Relaxed crystal structures

BaNi9P5 (P63/mmc), relaxed in r2SCAN:
{"group": "P6_3/mmc", "cell": {"a": 6.467, "c": 10.805}, "sites": [["Ba", "2a", 0, 0, 0], ["Ni", "6h", 0.2034, 0.4068, 0.25], ["Ni", "12k", 0.4642, 0.9284, 0.6076], ["P", "4f", "1/3", "2/3", 0.0612], ["P", "6h", 0.8246, 0.6492, 0.25]]}

BaNi2P4 (Immm), relaxed in r2SCAN:
{"group": "Immm", "cell": {"a": 6.622, "b": 6.387, "c": 5.807}, "sites": [["Ba", "2a", 0, 0, 0], ["Ni", "4j", 0.5, 0, 0.2702], ["P", "4f", 0.2611, 0.5, 0], ["P", "4h", 0, 0.2505, 0.5]]}

BaNi2P8 (Fm-3m), relaxed in r2SCAN:
{"group": "Fm-3m", "cell": {"a": 9.455}, "sites": [["Ba", "4b", 0.5, 0.5, 0.5], ["Ni", "8c", 0.25, 0.25, 0.25], ["P", "32f", 0.1196, 0.1196, 0.1196]]}

BaNi3P8 (Cmcm), relaxed in r2SCAN:
{"group": "Cmcm", "cell": {"a": 6.629, "b": 19.283, "c": 6.72}, "sites": [["Ba", "4c", 0, 0.1179, 0.25], ["Ni", "8e", 0.301, 0, 0], ["Ni", "4c", 0, 0.7561, 0.25], ["P", "8f", 0, 0.4183, 0.5933], ["P", "8f", 0, 0.3127, 0.4887], ["P", "8g", 0.3329, 0.4413, 0.25], ["P", "8g", 0.2443, 0.3237, 0.25]]}

BaNi4 (P-3), relaxed in PBEsol:
{"group": "P-3", "cell": {"a": 4.215, "c": 18.654}, "sites": [["Ba", "1a", 0, 0, 0], ["Ba", "2d", "1/3", "2/3", 0.2057], ["Ni", "2c", 0, 0, 0.3353], ["Ni", "2d", "1/3", "2/3", 0.3448], ["Ni", "2d", "1/3", "2/3", 0.665], ["Ni", "6g", 0.3341, 0.006, 0.4464]]}

BaNi3P7 (Imm2), relaxed in r2SCAN:
{"group": "Imm2", "cell": {"a": 6.273, "b": 6.587, "c": 10.169}, "sites": [["Ba", "2a", 0, 0, 0.5], ["Ni", "4c", 0.2215, 0, 0.0388], ["Ni", "2b", 0, 0.5, 0.1709], ["P", "2b", 0, 0.5, 0.662], ["P", "4d", 0, 0.2499, 0.818], ["P", "4d", 0, 0.2545, 0.0388], ["P", "4c", 0.2573, 0, 0.8184]]}

BaNi3P7 (R3m), no spin, relaxed in r2SCAN:
{"group": "R3m", "cell": {"a": 6.698, "c": 16.167}, "sites": [["Ba", "3a", 0, 0, 0.49], ["Ni", "3a", 0, 0, 0.1011], ["Ni", "3a", 0, 0, 0.2445], ["Ni", "3a", 0, 0, 0.7234], ["P", "3a", 0, 0, 0.8551], ["P", "9b", 0.8447, 0.1553, 0.0216], ["P", "9b", 0.1586, 0.8414, 0.9385]]}

BaNi2P8 (I4/mmm), relaxed in r2SCAN:
{"group": "I4/mmm", "cell": {"a": 6.714, "c": 9.397}, "sites": [["Ba", "2b", 0, 0, 0.5], ["Ni", "4d", 0, 0.5, 0.25], ["P", "16n", 0, 0.2426, 0.1166]]}

BaNi2P8 (I4/mmm), relaxed in r2SCAN:
{"group": "I4/mmm", "cell": {"a": 6.654, "c": 9.625}, "sites": [["Ba", "2b", 0, 0, 0.5], ["Ni", "4d", 0, 0.5, 0.25], ["P", "16n", 0, 0.2335, 0.1266]]}

BaNi3P7 (R3m), relaxed in r2SCAN:
{"group": "R3m", "cell": {"a": 6.734, "c": 16.022}, "sites": [["Ba", "3a", 0, 0, 0.49], ["Ni", "3a", 0, 0, 0.0993], ["Ni", "3a", 0, 0, 0.2434], ["Ni", "3a", 0, 0, 0.7196], ["P", "3a", 0, 0, 0.8518], ["P", "9b", 0.8436, 0.1564, 0.0175], ["P", "9b", 0.1586, 0.8414, 0.9357]]}

BaNi2P8 (Imm2), relaxed in r2SCAN:
{"group": "Imm2", "cell": {"a": 9.525, "b": 6.801, "c": 6.697}, "sites": [["Ba", "2b", 0, 0.5, 0.5], ["Ni", "4c", 0.263, 0, 0.5693], ["P", "4c", 0.1973, 0, 0.2608], ["P", "8e", 0.1204, 0.229, 0.0645], ["P", "4c", 0.1213, 0, 0.8145]]}
